Relaxed structures: P63/mmc ZrNi3(10-10) on R-3m Bi2Se3(0001)

4 cells of ZrNi3(10-10) on 6 of Bi2Se3(0001), with [0001] along [1-210]; the film is strained by +2.7% and −2.7% in the plane and +0.4% along its normal. The learned potential PET-MAD placed the film on the substrate, for up to three pairs of terminations. DFT then relaxed up to 6 Å on each side of the interface, with the rest of the substrate held and the rest of the film rigid, and the same atoms of each slab alone.

The strained slab of P63/mmc ZrNi3(10-10) alone (72 Ni and 24 Zr atoms), relaxed in r2SCAN+rVV10:
96
Lattice="4.1476 0 0 0 21.5513 0 0 0 25.6" pbc="T T F"
Ni 1.023 1.875 6.745
Ni 1.023 4.35 6.745
Ni 1.023 7.263 6.745
Ni 1.023 9.738 6.745
Ni 1.023 12.651 6.745
Ni 1.023 15.125 6.745
Ni 1.023 18.039 6.745
Ni 1.023 20.513 6.745
Ni 3.097 3.113 7.279
Ni 3.097 8.5 7.279
Ni 3.097 13.888 7.279
Ni 3.097 19.276 7.279
Zr 3.097 0.419 7.5
Zr 3.097 5.806 7.5
Zr 3.097 11.194 7.5
Zr 3.097 16.582 7.5
Zr 1.023 3.113 8.968
Zr 1.023 8.501 8.968
Zr 1.023 13.888 8.968
Zr 1.023 19.276 8.968
Ni 1.023 0.419 9.102
Ni 1.023 5.807 9.102
Ni 1.023 11.194 9.102
Ni 1.023 16.582 9.102
Ni 3.097 1.645 9.828
Ni 3.097 4.58 9.828
Ni 3.097 7.033 9.828
Ni 3.097 9.968 9.828
Ni 3.097 12.421 9.828
Ni 3.097 15.356 9.828
Ni 3.097 17.808 9.828
Ni 3.097 20.744 9.828
Ni 1.023 1.65 11.226
Ni 1.023 4.575 11.226
Ni 1.023 7.038 11.226
Ni 1.023 9.963 11.226
Ni 1.023 12.426 11.226
Ni 1.023 15.351 11.226
Ni 1.023 17.814 11.226
Ni 1.023 20.739 11.226
Ni 3.097 0.419 11.933
Ni 3.097 5.806 11.933
Ni 3.097 11.194 11.933
Ni 3.097 16.582 11.933
Zr 3.096 3.113 12.023
Zr 3.096 8.501 12.023
Zr 3.096 13.889 12.023
Zr 3.096 19.276 12.023
Zr 1.023 0.419 13.574
Zr 1.023 5.807 13.574
Zr 1.023 11.194 13.574
Zr 1.023 16.582 13.574
Ni 1.022 3.113 13.665
Ni 1.022 8.5 13.665
Ni 1.022 13.888 13.665
Ni 1.022 19.276 13.665
Ni 3.096 1.884 14.368
Ni 3.096 4.343 14.367
Ni 3.096 7.272 14.368
Ni 3.096 9.73 14.367
Ni 3.096 12.66 14.368
Ni 3.096 15.118 14.367
Ni 3.096 18.048 14.368
Ni 3.096 20.506 14.367
Ni 1.023 1.894 15.778
Ni 1.023 4.331 15.779
Ni 1.023 7.282 15.778
Ni 1.023 9.719 15.779
Ni 1.023 12.67 15.778
Ni 1.023 15.107 15.779
Ni 1.023 18.058 15.778
Ni 1.023 20.494 15.779
Ni 3.097 3.113 16.488
Ni 3.097 8.501 16.488
Ni 3.097 13.889 16.488
Ni 3.097 19.276 16.488
Zr 3.096 0.419 16.602
Zr 3.096 5.806 16.602
Zr 3.096 11.194 16.602
Zr 3.096 16.582 16.602
Zr 1.025 3.113 18.118
Zr 1.025 8.501 18.118
Zr 1.025 13.889 18.118
Zr 1.025 19.277 18.118
Ni 1.022 0.419 18.232
Ni 1.022 5.807 18.232
Ni 1.022 11.194 18.232
Ni 1.022 16.582 18.232
Ni 3.097 1.651 18.82
Ni 3.096 4.572 18.819
Ni 3.097 7.039 18.82
Ni 3.096 9.96 18.819
Ni 3.097 12.427 18.82
Ni 3.096 15.347 18.819
Ni 3.097 17.815 18.82
Ni 3.096 20.735 18.819

The interface (36 Bi, 72 Ni, 54 Se and 24 Zr atoms), relaxed in r2SCAN+rVV10:
186
Lattice="4.1476 0 0 0 21.5513 0 0 0 53.76" pbc="T T F"
Se 0.008 0.007 6.504
Se 2.082 3.599 6.504
Se 0.008 7.19 6.504
Se 2.082 10.782 6.504
Se 0.008 14.374 6.504
Se 2.082 17.966 6.504
Bi 2.08 1.204 8.043
Bi 0.006 4.795 8.043
Bi 2.08 8.387 8.043
Bi 0.006 11.979 8.043
Bi 2.08 15.571 8.043
Bi 0.006 19.163 8.043
Se 0.005 2.398 9.979
Se 2.079 5.99 9.979
Se 0.005 9.582 9.979
Se 2.079 13.174 9.979
Se 0.005 16.766 9.979
Se 2.079 20.358 9.979
Bi 0 0 11.898
Bi 2.074 3.592 11.898
Bi 0 7.184 11.898
Bi 2.074 10.776 11.898
Bi 0 14.368 11.898
Bi 2.074 17.959 11.898
Se 2.074 1.197 13.457
Se 0 4.789 13.457
Se 2.074 8.381 13.457
Se 0 11.973 13.457
Se 2.074 15.565 13.457
Se 0 19.157 13.457
Se 0 2.395 16.203
Se 2.074 5.987 16.203
Se 0 9.578 16.203
Se 2.074 13.17 16.203
Se 0 16.762 16.203
Se 2.074 20.354 16.203
Bi 0 0 17.762
Bi 2.074 3.592 17.762
Bi 0 7.184 17.762
Bi 2.074 10.776 17.762
Bi 0 14.368 17.762
Bi 2.074 17.959 17.762
Se 2.074 1.197 19.698
Se 0 4.789 19.698
Se 2.074 8.381 19.698
Se 0 11.973 19.698
Se 2.074 15.565 19.698
Se 0 19.157 19.698
Bi 0 2.395 21.633
Bi 2.074 5.987 21.633
Bi 0 9.578 21.633
Bi 2.074 13.17 21.633
Bi 0 16.762 21.633
Bi 2.074 20.354 21.633
Se 0 0 23.192
Se 2.074 3.592 23.192
Se 0 7.184 23.192
Se 2.074 10.776 23.192
Se 0 14.368 23.192
Se 2.074 17.959 23.192
Se 2.074 1.197 25.939
Se 0 4.789 25.939
Se 2.074 8.381 25.939
Se 0 11.973 25.939
Se 2.074 15.565 25.939
Se 0 19.157 25.939
Bi 0 2.395 27.497
Bi 2.074 5.987 27.497
Bi 0 9.578 27.497
Bi 2.074 13.17 27.497
Bi 0 16.762 27.497
Bi 2.074 20.354 27.497
Se 0.02 0.051 29.104
Se 2.09 17.855 29.365
Se 1.931 3.629 29.546
Se 0.002 7.197 29.532
Se 2.174 10.842 29.606
Se 4.145 14.323 29.563
Bi 2.087 15.864 31.259
Bi 2.092 8.265 31.395
Bi 4.103 12.104 31.392
Bi 1.262 20.445 31.374
Bi 3.96 3.934 31.478
Bi 3.351 0.893 32.286
Se 4.132 17.298 32.524
Se 2.056 6.072 33.092
Se 0.007 9.496 33.158
Se 2.652 13.39 33.583
Se 1.389 2.747 33.972
Se 1.983 19.8 34.17
Zr 4.052 6.236 35.098
Zr 3.998 11.543 35.178
Zr 4.007 16.89 35.19
Zr 3.998 0.844 35.283
Ni 4.041 8.884 35.382
Ni 3.937 14.296 35.398
Ni 4.029 19.644 35.381
Ni 4.012 3.619 35.454
Ni 1.966 7.666 36.047
Ni 1.883 13.032 35.988
Ni 1.964 4.795 36.103
Ni 1.961 10.108 36.066
Ni 1.9 15.504 36.05
Ni 1.939 18.338 36.077
Ni 1.998 2.341 36.153
Ni 1.932 20.892 36.166
Ni 4.03 7.646 37.426
Ni 4.004 12.993 37.446
Ni 4.028 2.293 37.521
Ni 4.02 4.809 37.498
Ni 4.028 10.134 37.457
Ni 4 15.484 37.468
Ni 4.012 18.386 37.483
Ni 4.012 20.884 37.518
Ni 1.951 3.53 38.24
Zr 1.953 6.229 38.229
Ni 1.951 8.89 38.188
Zr 1.943 11.571 38.217
Ni 1.932 14.236 38.163
Ni 1.942 19.635 38.22
Zr 1.946 0.823 38.295
Zr 1.937 16.916 38.251
Zr 4.023 3.507 39.841
Zr 4.022 8.874 39.814
Zr 4.012 14.249 39.808
Zr 4.017 19.636 39.837
Ni 4.019 0.794 39.935
Ni 4.021 6.189 39.908
Ni 4.019 11.566 39.904
Ni 4.017 16.944 39.914
Ni 1.945 2.02 40.615
Ni 1.945 4.951 40.615
Ni 1.945 7.408 40.615
Ni 1.945 10.339 40.615
Ni 1.945 12.796 40.615
Ni 1.945 15.727 40.615
Ni 1.945 18.184 40.615
Ni 1.945 21.115 40.615
Ni 4.019 2.02 42.032
Ni 4.019 4.952 42.031
Ni 4.019 7.408 42.032
Ni 4.019 10.339 42.031
Ni 4.019 12.796 42.032
Ni 4.019 15.727 42.031
Ni 4.019 18.183 42.032
Ni 4.019 21.115 42.031
Ni 1.946 0.792 42.738
Ni 1.946 6.18 42.738
Ni 1.946 11.568 42.738
Ni 1.946 16.956 42.738
Zr 1.946 3.486 42.803
Zr 1.946 8.874 42.803
Zr 1.946 14.262 42.803
Zr 1.946 19.649 42.803
Zr 4.02 0.793 44.409
Ni 4.02 3.487 44.435
Zr 4.02 6.181 44.409
Ni 4.02 8.875 44.435
Zr 4.02 11.569 44.409
Ni 4.02 14.262 44.435
Zr 4.02 16.957 44.409
Ni 4.02 19.65 44.435
Ni 1.947 2.233 45.144
Ni 1.947 4.742 45.144
Ni 1.947 7.621 45.144
Ni 1.947 10.129 45.144
Ni 1.947 13.009 45.144
Ni 1.947 15.517 45.144
Ni 1.947 18.396 45.144
Ni 1.947 20.905 45.144
Ni 4.02 2.278 46.6
Ni 4.021 4.696 46.601
Ni 4.02 7.665 46.6
Ni 4.021 10.084 46.601
Ni 4.02 13.053 46.6
Ni 4.021 15.472 46.601
Ni 4.02 18.441 46.6
Ni 4.021 20.859 46.601
Ni 1.945 3.486 47.178
Ni 1.945 8.874 47.178
Ni 1.945 14.262 47.178
Ni 1.945 19.65 47.178
Zr 1.948 0.793 47.301
Zr 1.948 6.181 47.301
Zr 1.948 11.569 47.301
Zr 1.948 16.957 47.301

The strained slab of P63/mmc ZrNi3(10-10) alone (72 Ni and 24 Zr atoms), relaxed in r2SCAN+rVV10:
96
Lattice="4.1476 0 0 0 21.5513 0 0 0 25.6" pbc="T T F"
Zr 4.042 0.759 6.809
Zr 4.042 6.147 6.809
Zr 4.042 11.535 6.809
Zr 4.042 16.922 6.809
Ni 4.042 3.453 6.986
Ni 4.042 8.841 6.986
Ni 4.042 14.229 6.986
Ni 4.042 19.616 6.986
Ni 1.968 2.234 7.522
Ni 1.968 4.672 7.522
Ni 1.968 7.622 7.522
Ni 1.968 10.06 7.522
Ni 1.968 13.009 7.522
Ni 1.968 15.448 7.522
Ni 1.968 18.397 7.522
Ni 1.968 20.836 7.522
Ni 4.042 2.187 8.995
Ni 4.042 4.719 8.995
Ni 4.042 7.575 8.995
Ni 4.042 10.106 8.995
Ni 4.042 12.963 8.995
Ni 4.042 15.494 8.995
Ni 4.042 18.35 8.995
Ni 4.042 20.882 8.995
Zr 1.968 0.759 9.714
Ni 1.968 3.453 9.685
Zr 1.968 6.147 9.714
Ni 1.968 8.841 9.685
Zr 1.968 11.535 9.714
Ni 1.968 14.228 9.685
Zr 1.968 16.922 9.714
Ni 1.968 19.616 9.685
Zr 4.042 3.452 11.315
Zr 4.042 8.84 11.315
Zr 4.042 14.228 11.315
Zr 4.042 19.616 11.315
Ni 4.042 0.758 11.391
Ni 4.042 6.146 11.391
Ni 4.042 11.534 11.391
Ni 4.042 16.922 11.391
Ni 1.968 1.986 12.092
Ni 1.968 4.918 12.093
Ni 1.968 7.374 12.092
Ni 1.968 10.306 12.093
Ni 1.968 12.762 12.092
Ni 1.968 15.693 12.093
Ni 1.968 18.15 12.092
Ni 1.968 21.081 12.093
Ni 4.042 1.986 13.51
Ni 4.042 4.918 13.508
Ni 4.042 7.374 13.51
Ni 4.042 10.306 13.508
Ni 4.042 12.762 13.51
Ni 4.042 15.694 13.508
Ni 4.042 18.15 13.51
Ni 4.042 21.081 13.508
Ni 1.969 0.759 14.215
Ni 1.969 6.147 14.215
Ni 1.969 11.535 14.215
Ni 1.969 16.922 14.215
Zr 1.969 3.452 14.28
Zr 1.969 8.84 14.28
Zr 1.969 14.228 14.28
Zr 1.969 19.616 14.28
Zr 4.043 0.759 15.886
Ni 4.043 3.453 15.913
Zr 4.043 6.147 15.886
Ni 4.043 8.841 15.913
Zr 4.043 11.535 15.886
Ni 4.043 14.229 15.913
Zr 4.043 16.923 15.886
Ni 4.043 19.617 15.913
Ni 1.97 2.199 16.622
Ni 1.97 4.708 16.621
Ni 1.97 7.587 16.622
Ni 1.97 10.096 16.621
Ni 1.97 12.975 16.622
Ni 1.97 15.484 16.621
Ni 1.97 18.363 16.622
Ni 1.97 20.872 16.621
Ni 4.043 2.244 18.078
Ni 4.043 4.662 18.078
Ni 4.043 7.632 18.078
Ni 4.043 10.05 18.078
Ni 4.043 13.02 18.078
Ni 4.043 15.438 18.078
Ni 4.043 18.407 18.078
Ni 4.043 20.826 18.078
Ni 1.968 3.453 18.655
Ni 1.968 8.841 18.655
Ni 1.968 14.229 18.655
Ni 1.968 19.616 18.655
Zr 1.97 0.76 18.778
Zr 1.97 6.147 18.778
Zr 1.97 11.535 18.778
Zr 1.97 16.923 18.778
